Relaxed point defects in ZnN6 (P21/c)

Each is one defect in a periodic cell, named by the atoms that it adds and removes. Nearby atoms may have rearranged, and its site needn't be the most stable one. Unless it was free, the lattice is the bulk crystal's, which may come from another functional.

Fe in place of one Zn atom (FeN96Zn15, charge -1, atomic moments summing to 3 μB), loosely relaxed in r2SCAN+rVV10:
112
Lattice="-6.1083 0 6.7497 -7.6254 0 -6.8129 0 -16.0526 0" pbc="T T T"
Fe -7.664 -14.066 -6.73
N -7.511 -0.269 -5.792
N -7.322 -3.689 -5.602
N -7.232 -4.703 -5.075
N -5.851 -12.694 -4.938
N -7.143 -0.7 -4.728
N -9.009 -8.623 -4.626
N -5.618 -8.638 -4.622
N -7.161 -5.784 -4.506
N -9.271 -11.732 -4.405
N -5.763 -11.761 -4.266
Zn -8.877 -6.67 -4.09
Zn -5.442 -6.68 -4.127
N -10.209 -1.682 -3.724
N -6.781 -1.082 -3.695
N -4.374 -14.403 -3.143
N -7.878 -14.137 -3.016
Zn -9.037 -9.461 -2.789
Zn -5.579 -9.455 -2.778
N -5.257 -4.172 -2.488
N -8.693 -4.261 -2.381
N -10.838 -15.011 -2.297
N -10.744 -10.291 -2.267
N -5.413 -7.466 -2.257
N -3.94 -14.891 -2.197
N -3.873 -10.266 -2.236
N -7.313 -10.232 -2.231
N -8.904 -7.476 -2.232
N -7.447 -14.717 -2.123
N -5.173 -3.192 -1.897
N -12.07 -3.256 -1.784
N -8.604 -3.261 -1.825
N -10.661 -11.354 -1.673
N -3.809 -11.272 -1.548
N -7.227 -11.197 -1.486
N -5.108 -2.152 -1.263
N -10.454 -15.466 -1.242
N -3.47 -15.397 -1.2
N -6.982 -15.313 -1.171
N -11.857 -6.967 -1.176
N -8.442 -7.034 -1.204
N -4.968 -7.008 -1.228
N -1.523 -6.943 -1.184
N -11.992 -2.211 -1.157
N -8.538 -2.199 -1.229
N -10.577 -12.35 -1.11
N -1.637 -2.178 -1.136
N -3.702 -12.206 -0.892
Zn -6.833 -1.226 -0.939
N -7.11 -12.085 -0.773
Zn -3.382 -1.314 -0.779
Zn -10.258 -1.364 -0.729
N -8.011 -6.615 -0.223
N -4.552 -6.581 -0.244
N -11.445 -6.483 -0.215
N -1.141 -6.441 -0.22
N -9.167 -9.656 0.245
N -12.569 -9.642 0.164
N -2.309 -9.527 0.211
N -5.681 -9.585 0.262
Zn -10.454 -14.645 0.617
Zn -3.443 -14.689 0.714
Zn -6.961 -14.733 0.806
N -6.532 -4.004 0.774
N -3.173 -3.944 0.844
N -8.715 -13.794 1.018
N -9.933 -3.839 0.955
N -5.203 -13.848 1.096
N -12.081 -13.697 1.139
N -1.801 -13.727 1.144
N -12.16 -9.145 1.117
N -6.802 -0.693 1.053
N -10.224 -0.566 1.123
N -3.383 -0.631 1.13
N -8.741 -9.187 1.205
N -5.285 -9.142 1.247
N -1.864 -9.082 1.171
N -6.446 -4.896 1.489
N -3.069 -4.846 1.543
N -9.854 -4.799 1.577
N -8.642 -12.804 1.726
N -5.119 -12.841 1.779
N -1.762 -12.696 1.786
N -6.36 -1.241 2.037
N -2.964 -1.167 2.132
N -9.782 -1.031 2.148
N -8.29 -8.7 2.219
N -6.386 -5.854 2.245
N -9.805 -5.823 2.24
N -4.861 -8.68 2.284
N -2.982 -5.815 2.283
N -8.523 -11.88 2.396
N -5.008 -11.897 2.423
Zn -8.104 -6.738 2.674
Zn -4.679 -6.719 2.755
N -5.948 -1.758 2.981
N -9.363 -1.476 3.124
N -7.128 -14.631 3.237
N -3.579 -14.573 3.519
Zn -8.2 -9.487 4.1
N -6.65 -15.053 4.202
Zn -4.887 -9.483 4.167
N -7.891 -4.151 4.313
N -4.542 -4.233 4.436
N -6.557 -10.425 4.563
N -8.037 -7.475 4.556
N -4.67 -7.473 4.629
N -7.804 -3.197 4.943
N -6.173 -15.425 5.246
N -6.532 -11.489 5.213
N -6.284 -12.457 5.818
Zn -6.055 -1.215 6.036

Fe in place of one Zn atom (FeN96Zn15, charge +1, atomic moments summing to 3 μB), loosely relaxed in r2SCAN+rVV10:
112
Lattice="-6.1083 0 6.7497 -7.6254 0 -6.8129 0 -16.0526 0" pbc="T T T"
N -7.313 -4.15 -6.174
Fe -8.251 -15.205 -5.473
N -7.199 -4.942 -5.348
N -7.463 -1.151 -5.347
N -6.195 -12.026 -5.088
N -9.043 -8.652 -4.56
N -5.614 -8.6 -4.501
N -7.114 -5.815 -4.524
N -6.884 -1.549 -4.362
N -9.123 -11.761 -4.222
N -5.704 -11.842 -4.111
Zn -8.856 -6.701 -4.037
Zn -5.367 -6.645 -4.003
N -10.271 -1.558 -3.746
N -7.983 -14.986 -3.462
N -4.623 -14.634 -3.35
N -6.349 -1.891 -3.401
Zn -9.097 -9.446 -2.695
Zn -5.677 -9.309 -2.584
N -7.516 -15.215 -2.43
N -8.581 -4.267 -2.418
N -10.904 -15.011 -2.331
N -4.184 -14.953 -2.337
N -10.824 -10.299 -2.243
N -7.347 -10.267 -2.225
N -3.907 -10.182 -2.227
N -8.833 -7.474 -2.19
N -5.463 -7.369 -2.13
N -4.863 -4.204 -2.03
N -8.5 -3.28 -1.84
N -7.299 -11.349 -1.669
N -10.812 -11.325 -1.581
N -3.827 -11.224 -1.628
N -4.826 -3.191 -1.497
N -10.345 -15.479 -1.356
N -7.039 -15.48 -1.363
N -3.721 -15.286 -1.263
N -11.824 -6.888 -1.26
N -7.25 -12.376 -1.159
N -8.423 -6.975 -1.164
N -1.566 -6.894 -1.207
N -11.884 -2.344 -1.213
N -8.436 -2.222 -1.233
N -1.501 -2.189 -1.202
N -3.736 -12.222 -1.065
N -4.972 -6.94 -1.106
N -10.785 -12.288 -0.958
N -4.837 -2.102 -0.935
Zn -10.195 -1.385 -0.85
Zn -6.692 -1.418 -0.714
Zn -3.121 -1.108 -0.728
N -13.255 -14.928 -0.285
N -11.417 -6.422 -0.29
N -8.032 -6.495 -0.195
N -1.121 -6.502 -0.223
Zn -13.59 -2.225 -0.196
N -4.516 -6.528 -0.138
Zn -3.583 -13.966 0.197
N -9.169 -9.607 0.208
N -5.695 -9.63 0.23
N -12.602 -9.451 0.226
N -2.301 -9.563 0.26
Zn -10.473 -14.738 0.523
Zn -7.049 -14.619 0.487
N -12.537 -14.633 0.597
N -6.518 -3.817 0.865
N -2.944 -3.848 0.925
N -8.809 -13.82 1.018
N -5.382 -13.661 1.001
N -9.993 -3.756 0.969
N -10.229 -0.635 1.048
N -2.503 -0.322 1.047
N -6.786 -0.493 1.067
N -1.944 -13.596 1.17
N -8.757 -9.108 1.158
N -5.289 -9.14 1.191
N -1.875 -9.114 1.229
N -12.179 -9.031 1.209
N -6.424 -4.76 1.51
N -2.905 -4.796 1.568
N -9.909 -4.718 1.586
N -8.766 -12.809 1.703
N -5.338 -12.747 1.814
N -1.753 -12.637 1.891
N -9.729 -1.019 2.083
N -6.27 -0.964 2.066
N -2.603 -0.973 2.077
N -8.316 -8.588 2.161
N -4.855 -8.632 2.199
N -6.359 -5.767 2.197
N -2.891 -5.809 2.249
N -9.827 -5.745 2.241
N -8.697 -11.873 2.362
N -5.249 -11.9 2.58
Zn -8.089 -6.608 2.611
Zn -4.642 -6.641 2.64
N -5.804 -1.419 3.01
N -9.273 -1.369 3.079
N -7.153 -14.423 3.469
N -3.784 -14.555 3.558
Zn -8.296 -9.276 4.05
N -4.437 -4.071 3.988
N -7.887 -3.921 3.953
Zn -4.872 -9.345 4.104
N -7.236 -15.222 4.236
N -6.615 -10.15 4.534
N -4.634 -7.379 4.534
N -8.159 -7.321 4.516
N -7.741 -3.093 4.73
N -4.328 -3.238 4.766
N -6.595 -11.22 5.13
N -6.559 -12.222 5.683

Fe in place of one Zn atom (FeN96Zn15, charge +2, atomic moments summing to 3.8 μB), loosely relaxed in HSE06:
112
Lattice="-6.1083 0 6.7497 -7.6254 0 -6.8129 0 -16.0526 0" pbc="T T T"
N -7.353 -3.891 -5.884
N -7.484 -0.848 -5.518
N -7.242 -4.833 -5.251
Fe -8.222 -15.094 -5.228
N -6.337 -12.174 -4.949
N -9.437 -11.692 -4.6
N -5.55 -8.657 -4.57
N -9.003 -8.623 -4.594
N -7.163 -5.82 -4.591
N -6.99 -1.318 -4.497
N -5.618 -11.866 -4.167
Zn -8.926 -6.679 -4.096
Zn -5.422 -6.702 -4.09
N -10.118 -1.512 -3.727
N -6.539 -1.75 -3.556
N -7.667 -14.579 -3.397
N -4.423 -14.615 -3.362
Zn -9.004 -9.379 -2.701
N -8.649 -4.144 -2.683
Zn -5.567 -9.375 -2.648
N -5.214 -4.233 -2.557
N -4.131 -15.056 -2.35
N -7.329 -14.97 -2.356
N -10.724 -10.273 -2.272
N -7.29 -10.307 -2.31
N -10.67 -15.059 -2.237
N -3.843 -10.263 -2.229
N -8.858 -7.405 -2.222
N -5.463 -7.411 -2.201
N -8.538 -3.297 -1.936
N -5.121 -3.371 -1.824
N -10.675 -11.279 -1.599
N -7.235 -11.309 -1.627
N -3.79 -11.309 -1.624
N -10.124 -15.585 -1.298
N -3.809 -15.523 -1.291
N -6.972 -15.374 -1.323
N -11.891 -6.832 -1.326
N -5.039 -6.895 -1.197
N -8.434 -6.848 -1.242
N -1.603 -6.842 -1.249
N -8.455 -2.366 -1.155
N -11.944 -2.341 -1.214
N -1.627 -2.277 -1.17
N -3.732 -12.295 -1.057
N -5.062 -2.433 -1.052
N -7.154 -12.251 -0.997
N -10.602 -12.224 -0.969
Zn -3.387 -1.407 -0.758
Zn -10.209 -1.522 -0.749
N -12.959 -14.397 -0.487
N -11.514 -6.311 -0.384
N -4.648 -6.396 -0.251
N -8.038 -6.304 -0.322
N -1.179 -6.347 -0.313
Zn -6.788 -2.02 -0.151
N -12.11 -14.35 0.226
N -5.656 -9.717 0.238
N -9.085 -9.577 0.179
N -12.529 -9.541 0.188
N -2.238 -9.489 0.216
Zn -6.877 -14.669 0.535
Zn -3.598 -14.604 0.465
Zn -10.045 -14.883 0.591
N -10.054 -3.791 0.922
N -3.072 -3.824 0.915
N -8.569 -13.796 1.087
N -1.921 -13.761 1.1
N -8.681 -9.101 1.131
N -10.228 -0.722 1.137
N -3.198 -0.539 1.068
N -5.241 -13.819 1.169
N -5.26 -9.197 1.171
N -12.11 -9.107 1.154
N -1.825 -9.066 1.189
N -6.783 -0.557 1.182
N -6.63 -3.62 1.251
N -9.949 -4.759 1.508
N -3.012 -4.773 1.538
N -8.589 -12.746 1.699
N -1.878 -12.685 1.676
N -6.513 -4.667 1.691
N -5.175 -12.861 1.914
N -8.246 -8.61 2.143
N -9.864 -5.791 2.133
N -2.852 -1.047 2.106
N -4.834 -8.658 2.162
N -2.977 -5.784 2.204
N -6.424 -5.749 2.186
N -9.781 -1.186 2.161
N -8.571 -11.776 2.282
N -6.281 -0.852 2.253
N -5.085 -11.979 2.622
Zn -8.16 -6.661 2.616
Zn -4.691 -6.697 2.581
N -9.38 -1.633 3.126
N -5.821 -1.13 3.253
N -3.566 -14.555 3.697
N -7.266 -14.272 3.735
N -4.535 -3.917 3.865
Zn -8.264 -9.33 4.045
Zn -4.803 -9.366 4.076
N -7.984 -4.128 4.147
N -7.297 -15.019 4.549
N -6.549 -10.194 4.484
N -8.172 -7.355 4.513
N -4.675 -7.377 4.493
N -4.408 -3.161 4.701
N -7.847 -3.244 4.843
N -6.544 -11.149 5.233
N -6.531 -12.038 5.938
Zn -6.044 -2.165 6.562

Fe in place of one Zn atom (FeN96Zn15, charge +1, atomic moments summing to 3.1 μB), loosely relaxed in HSE06:
112
Lattice="-6.1083 0 6.7497 -7.6254 0 -6.8129 0 -16.0526 0" pbc="T T T"
N -7.319 -4.14 -6.164
Fe -8.281 -15.207 -5.472
N -7.212 -4.927 -5.346
N -7.473 -1.139 -5.347
N -6.188 -12.052 -5.105
N -9.035 -8.656 -4.569
N -5.604 -8.602 -4.508
N -7.13 -5.788 -4.521
N -6.894 -1.544 -4.371
N -9.129 -11.757 -4.231
N -5.695 -11.876 -4.131
Zn -8.871 -6.705 -4.039
Zn -5.381 -6.644 -4.001
N -10.301 -1.571 -3.759
N -7.963 -14.946 -3.432
N -6.36 -1.898 -3.427
N -4.61 -14.626 -3.346
Zn -9.084 -9.449 -2.702
Zn -5.67 -9.302 -2.587
N -7.507 -15.194 -2.41
N -8.579 -4.266 -2.412
N -10.895 -15.011 -2.339
N -4.177 -14.95 -2.343
N -10.811 -10.309 -2.237
N -7.336 -10.281 -2.223
N -3.901 -10.187 -2.228
N -8.847 -7.473 -2.188
N -5.465 -7.361 -2.123
N -4.873 -4.197 -2.044
N -8.498 -3.288 -1.839
N -7.296 -11.359 -1.672
N -10.801 -11.331 -1.584
N -3.827 -11.225 -1.637
N -4.845 -3.195 -1.511
N -10.334 -15.479 -1.374
N -7.035 -15.477 -1.355
N -3.714 -15.288 -1.279
N -11.843 -6.874 -1.265
N -7.255 -12.376 -1.167
N -8.439 -6.97 -1.172
N -1.579 -6.901 -1.214
N -11.887 -2.354 -1.215
N -8.439 -2.236 -1.234
N -1.521 -2.204 -1.204
N -3.74 -12.217 -1.085
N -4.977 -6.93 -1.107
N -10.778 -12.287 -0.97
N -4.859 -2.115 -0.947
Zn -10.198 -1.385 -0.83
Zn -6.707 -1.416 -0.69
Zn -3.143 -1.118 -0.719
N -13.212 -14.908 -0.299
N -11.44 -6.402 -0.308
N -8.051 -6.491 -0.215
N -1.138 -6.507 -0.241
Zn -13.597 -2.209 -0.208
N -4.521 -6.521 -0.149
Zn -3.574 -13.969 0.186
N -9.154 -9.626 0.224
N -12.584 -9.459 0.239
N -5.682 -9.659 0.258
N -2.286 -9.58 0.276
Zn -10.44 -14.72 0.499
Zn -7.023 -14.62 0.504
N -12.521 -14.628 0.599
N -2.957 -3.857 0.924
N -6.529 -3.821 0.877
N -8.783 -13.803 1.023
N -5.364 -13.643 0.998
N -9.999 -3.754 0.964
N -10.216 -0.62 1.058
N -6.775 -0.495 1.095
N -2.547 -0.321 1.064
N -1.943 -13.571 1.163
N -5.282 -9.162 1.205
N -8.744 -9.123 1.161
N -1.865 -9.127 1.233
N -12.167 -9.038 1.213
N -6.438 -4.758 1.513
N -2.923 -4.795 1.564
N -9.915 -4.707 1.576
N -8.746 -12.802 1.71
N -5.325 -12.742 1.815
N -1.752 -12.624 1.885
N -9.719 -1.017 2.082
N -6.256 -0.969 2.083
N -2.639 -0.98 2.081
N -8.305 -8.597 2.151
N -4.851 -8.643 2.2
N -6.376 -5.761 2.193
N -2.909 -5.798 2.247
N -9.839 -5.727 2.23
N -8.68 -11.876 2.365
N -5.246 -11.907 2.58
Zn -8.108 -6.617 2.611
Zn -4.661 -6.649 2.642
N -5.789 -1.424 3.014
N -9.268 -1.377 3.064
N -7.129 -14.388 3.504
N -3.778 -14.56 3.561
Zn -8.283 -9.288 4.039
N -4.432 -4.066 3.995
N -7.892 -3.933 3.971
Zn -4.861 -9.347 4.11
N -7.216 -15.189 4.26
N -6.604 -10.167 4.536
N -4.652 -7.374 4.542
N -8.169 -7.33 4.517
N -7.757 -3.106 4.735
N -4.327 -3.24 4.766
N -6.584 -11.228 5.134
N -6.549 -12.219 5.684

Fe in place of one Zn atom (FeN96Zn15, atomic moments summing to 3.8 μB), loosely relaxed in HSE06:
112
Lattice="-6.1083 0 6.7497 -7.6254 0 -6.8129 0 -16.0526 0" pbc="T T T"
N -7.34 -3.989 -6.098
Fe -7.69 -14.816 -5.756
N -7.48 -0.794 -5.557
N -7.247 -4.84 -5.352
N -5.878 -12.753 -5.052
N -9.044 -8.626 -4.614
N -5.586 -8.576 -4.61
N -7.179 -5.759 -4.56
N -7.058 -1.411 -4.613
N -5.814 -11.766 -4.491
N -9.248 -11.871 -4.306
Zn -8.896 -6.654 -4.111
Zn -5.469 -6.617 -4.039
N -6.661 -1.987 -3.712
N -10.12 -1.561 -3.695
N -7.727 -14.757 -3.414
N -4.333 -14.442 -3.191
Zn -5.589 -9.412 -2.769
Zn -9.028 -9.392 -2.739
N -7.357 -15.129 -2.398
N -8.726 -4.236 -2.43
N -10.844 -14.97 -2.251
N -10.757 -10.252 -2.291
N -7.31 -10.291 -2.312
N -3.88 -10.286 -2.294
N -3.964 -14.93 -2.23
N -5.47 -7.453 -2.194
N -8.86 -7.425 -2.239
N -5.186 -4.331 -2.25
N -7.244 -11.37 -1.767
N -8.612 -3.285 -1.821
N -5.12 -3.334 -1.712
N -10.691 -11.265 -1.627
N -3.805 -11.286 -1.609
N -6.97 -15.519 -1.335
N -10.35 -15.442 -1.257
N -7.159 -12.383 -1.257
N -11.87 -6.855 -1.314
N -3.571 -15.439 -1.212
N -5.013 -7.01 -1.172
N -1.589 -6.951 -1.221
N -8.442 -6.922 -1.229
N -8.524 -2.263 -1.169
N -11.952 -2.212 -1.23
N -1.644 -2.22 -1.171
N -5.075 -2.262 -1.143
N -10.597 -12.211 -1.004
N -3.7 -12.217 -0.968
Zn -10.238 -1.36 -0.738
Zn -6.804 -1.434 -0.66
Zn -3.365 -1.35 -0.728
N -11.46 -6.357 -0.374
N -1.169 -6.511 -0.257
N -8.051 -6.439 -0.273
N -4.584 -6.587 -0.204
N -12.554 -9.426 0.132
N -9.114 -9.595 0.179
N -2.307 -9.563 0.242
N -5.709 -9.719 0.254
Zn -6.936 -14.628 0.492
Zn -10.342 -14.667 0.611
Zn -3.521 -14.668 0.653
N -3.135 -3.862 0.884
N -10.033 -3.793 0.933
N -12.052 -13.802 1.093
N -8.627 -13.78 1.059
N -5.247 -13.791 1.084
N -8.71 -9.121 1.133
N -12.138 -9.014 1.11
N -6.578 -3.715 1.063
N -10.223 -0.586 1.136
N -6.803 -0.522 1.132
N -1.836 -13.815 1.207
N -5.313 -9.2 1.189
N -1.879 -9.109 1.195
N -3.332 -0.594 1.154
N -3.045 -4.79 1.533
N -9.936 -4.737 1.557
N -6.492 -4.709 1.609
N -8.56 -12.771 1.733
N -5.173 -12.816 1.807
N -1.754 -12.811 1.878
N -8.277 -8.625 2.143
N -9.773 -1.066 2.145
N -4.886 -8.66 2.178
N -6.43 -5.768 2.194
N -2.984 -5.783 2.227
N -9.863 -5.749 2.223
N -2.9 -1.091 2.161
N -6.352 -0.905 2.184
N -8.482 -11.83 2.363
N -5.065 -11.912 2.484
Zn -8.148 -6.653 2.641
Zn -4.717 -6.682 2.602
N -9.354 -1.521 3.103
N -5.933 -1.256 3.182
N -3.674 -14.523 3.618
N -7.023 -14.286 3.866
Zn -8.261 -9.403 4.014
Zn -4.851 -9.366 4.082
N -4.527 -4.055 4.14
N -7.897 -4.169 4.274
N -6.559 -10.274 4.528
N -8.149 -7.423 4.516
N -4.69 -7.381 4.51
N -6.658 -14.833 4.798
N -4.413 -3.166 4.838
N -7.814 -3.226 4.905
N -6.485 -11.181 5.336
N -6.274 -15.403 5.79
N -6.387 -12.019 6.095
Zn -6.045 -1.335 6.062

Fe in place of one Zn atom (FeN96Zn15, charge -1, atomic moments summing to 3 μB), loosely relaxed in HSE06:
112
Lattice="-6.1083 0 6.7497 -7.6254 0 -6.8129 0 -16.0526 0" pbc="T T T"
N -7.326 -3.731 -5.703
N -7.588 -0.55 -5.517
N -7.248 -4.715 -5.14
N -5.819 -12.774 -4.951
N -8.981 -8.606 -4.596
N -5.607 -8.638 -4.594
N -7.186 -5.765 -4.537
N -7.166 -0.963 -4.491
N -9.335 -11.758 -4.444
N -5.704 -11.882 -4.255
Zn -5.468 -6.672 -4.143
Zn -8.895 -6.646 -4.071
N -10.187 -1.664 -3.705
N -6.755 -1.334 -3.477
N -4.362 -14.485 -3.167
N -7.843 -14.099 -3.123
Zn -9.008 -9.42 -2.744
Zn -5.568 -9.386 -2.716
N -5.269 -4.145 -2.57
N -8.688 -4.251 -2.422
N -10.803 -15.001 -2.281
N -10.7 -10.295 -2.251
N -3.951 -14.948 -2.21
N -7.425 -14.671 -2.232
N -7.284 -10.256 -2.249
N -3.86 -10.232 -2.24
N -8.892 -7.44 -2.208
N -5.467 -7.397 -2.242
N -5.153 -3.219 -1.92
N -12.091 -3.256 -1.774
N -8.613 -3.278 -1.838
N -10.596 -11.339 -1.643
N -3.824 -11.237 -1.565
N -7.208 -11.197 -1.484
N -10.388 -15.472 -1.253
N -6.972 -15.273 -1.288
N -3.508 -15.438 -1.202
N -11.876 -6.995 -1.166
N -8.459 -6.964 -1.191
N -5.017 -6.91 -1.236
N -1.596 -6.868 -1.195
N -12.011 -2.208 -1.167
N -8.545 -2.246 -1.206
N -5.084 -2.228 -1.226
N -10.493 -12.314 -1.069
N -1.64 -2.203 -1.121
Zn -6.82 -1.21 -1.125
N -3.768 -12.177 -0.928
N -7.111 -12.07 -0.765
Zn -10.262 -1.385 -0.726
Zn -3.39 -1.356 -0.717
N -4.602 -6.453 -0.278
N -11.47 -6.525 -0.207
N -8.053 -6.511 -0.227
N -1.193 -6.374 -0.248
N -12.557 -9.713 0.248
N -9.123 -9.64 0.25
N -5.678 -9.511 0.254
N -2.313 -9.494 0.268
Zn -10.383 -14.691 0.625
Zn -6.922 -14.733 0.662
Zn -3.452 -14.692 0.695
N -6.504 -4.004 0.768
N -10.015 -3.855 0.869
N -3.163 -3.904 0.92
N -6.757 -0.682 0.925
N -1.781 -13.684 1.023
N -5.205 -13.858 1.127
N -8.651 -13.842 1.075
N -12.052 -13.733 1.067
N -10.249 -0.613 1.138
N -12.152 -9.183 1.171
N -8.732 -9.134 1.194
N -5.255 -9.099 1.23
N -1.854 -9.061 1.215
N -3.352 -0.619 1.165
N -6.434 -4.874 1.493
N -9.916 -4.778 1.525
N -3.076 -4.816 1.591
N -1.774 -12.691 1.719
N -8.585 -12.855 1.778
N -5.138 -12.839 1.785
N -6.343 -1.233 1.912
N -9.781 -1.09 2.14
N -8.315 -8.612 2.194
N -9.848 -5.765 2.224
N -2.941 -1.15 2.164
N -4.796 -8.664 2.255
N -6.393 -5.815 2.264
N -3.003 -5.795 2.305
N -8.495 -11.93 2.433
N -5.043 -11.888 2.398
Zn -8.136 -6.655 2.677
Zn -4.703 -6.71 2.782
N -5.958 -1.752 2.854
N -9.346 -1.544 3.09
N -7.112 -14.882 3.379
N -3.569 -14.553 3.56
Zn -4.866 -9.53 4.145
Zn -8.201 -9.413 4.078
N -7.895 -4.118 4.275
N -6.665 -15.18 4.384
N -6.58 -10.323 4.52
N -4.55 -4.236 4.471
N -4.675 -7.493 4.64
N -8.139 -7.388 4.561
N -7.805 -3.193 4.93
N -6.741 -11.432 5.122
N -6.21 -15.461 5.469
N -6.076 -12.305 5.61
Zn -6.07 -1.289 6.227
Fe -6.11 -13.859 6.734

Fe in place of one Zn atom (FeN96Zn15, charge -2), loosely relaxed in HSE06:
112
Lattice="-6.1083 0 6.7497 -7.6254 0 -6.8129 0 -16.0526 0" pbc="T T T"
N -7.318 -16.007 -5.885
N -7.247 -3.638 -5.509
N -6.69 -13.168 -5.116
N -7.176 -4.647 -4.992
N -7.066 -0.411 -4.801
N -6.151 -12.241 -4.678
N -9.346 -11.862 -4.635
N -8.928 -8.582 -4.556
N -5.591 -8.518 -4.64
N -7.124 -5.728 -4.437
N -5.498 -11.373 -4.228
Zn -8.852 -6.602 -4.014
Zn -5.432 -6.629 -3.916
N -6.824 -0.865 -3.778
N -4.666 -14.084 -3.055
Zn -5.531 -9.77 -3.023
N -8.04 -14.119 -2.891
Zn -8.966 -9.41 -2.717
N -10.69 -15.313 -2.607
N -5.262 -4.302 -2.383
N -10.666 -10.319 -2.294
N -8.719 -4.337 -2.296
N -4.176 -14.672 -2.214
N -5.414 -7.579 -2.169
N -8.876 -7.435 -2.156
N -7.295 -10.245 -2.132
N -3.814 -10.231 -2.082
N -7.574 -14.717 -2.046
N -10.512 -11.464 -1.926
N -5.227 -3.284 -1.869
N -8.63 -3.319 -1.794
N -12.067 -3.156 -1.797
N -10.325 -12.537 -1.591
N -10.272 -15.593 -1.52
N -7.25 -11.2 -1.384
N -3.806 -11.205 -1.359
N -3.648 -15.286 -1.315
N -8.555 -2.242 -1.252
N -5.176 -2.215 -1.312
N -11.789 -6.864 -1.204
N -11.993 -2.123 -1.166
N -1.569 -2.099 -1.185
Zn -3.402 -1.199 -1.244
N -7.072 -15.333 -1.13
N -4.948 -7.186 -1.139
N -8.407 -7.012 -1.133
N -1.398 -6.99 -1.147
Zn -6.856 -1.237 -0.899
N -7.16 -12.077 -0.668
N -3.789 -12.101 -0.66
Zn -10.23 -1.325 -0.658
N -11.397 -6.322 -0.28
N -7.971 -6.613 -0.158
N -1.016 -6.479 -0.201
Zn -11.001 -14.164 -0.055
N -4.506 -6.837 -0.141
Fe -13.456 -14.069 0.067
N -12.512 -9.431 0.114
N -9.153 -9.684 0.339
N -2.226 -9.489 0.302
N -5.72 -9.728 0.431
N -3.143 -4.149 0.591
Zn -3.499 -14.797 0.68
Zn -7.214 -14.758 0.834
N -6.49 -4.011 0.845
N -9.04 -13.821 0.927
N -1.779 -13.814 0.867
N -3.367 -0.777 0.852
N -9.838 -3.905 1.025
N -5.334 -13.98 1.14
N -12.112 -8.962 1.074
N -6.904 -0.741 1.091
N -10.221 -0.737 1.207
N -8.712 -9.244 1.292
N -1.783 -9.047 1.252
N -5.3 -9.249 1.372
N -3.042 -4.936 1.401
N -1.787 -12.816 1.548
N -6.418 -4.906 1.54
N -8.868 -12.876 1.669
N -9.792 -4.849 1.654
N -2.908 -1.381 1.786
N -5.202 -13.021 1.868
N -6.369 -1.227 2.05
N -9.814 -1.13 2.238
N -8.238 -8.776 2.298
N -9.769 -5.862 2.325
N -6.364 -5.868 2.28
N -2.958 -5.79 2.266
N -8.67 -12.005 2.38
N -4.853 -8.735 2.37
N -5.049 -12.124 2.556
Zn -8.064 -6.797 2.732
Zn -4.639 -6.756 2.71
N -2.487 -1.959 2.68
N -5.873 -1.678 2.975
N -3.491 -14.946 3.208
N -7.378 -14.641 3.27
N -9.412 -1.489 3.264
N -6.827 -14.925 4.238
Zn -8.132 -9.574 4.185
Zn -4.816 -9.461 4.284
N -7.759 -4.13 4.385
N -4.517 -4.125 4.425
N -7.909 -7.537 4.61
N -4.582 -7.432 4.633
N -6.461 -10.508 4.673
N -7.686 -3.147 4.955
N -6.269 -15.216 5.253
N -6.299 -11.54 5.317
N -6.027 -12.49 5.891
Zn -6.029 -1.033 6.004
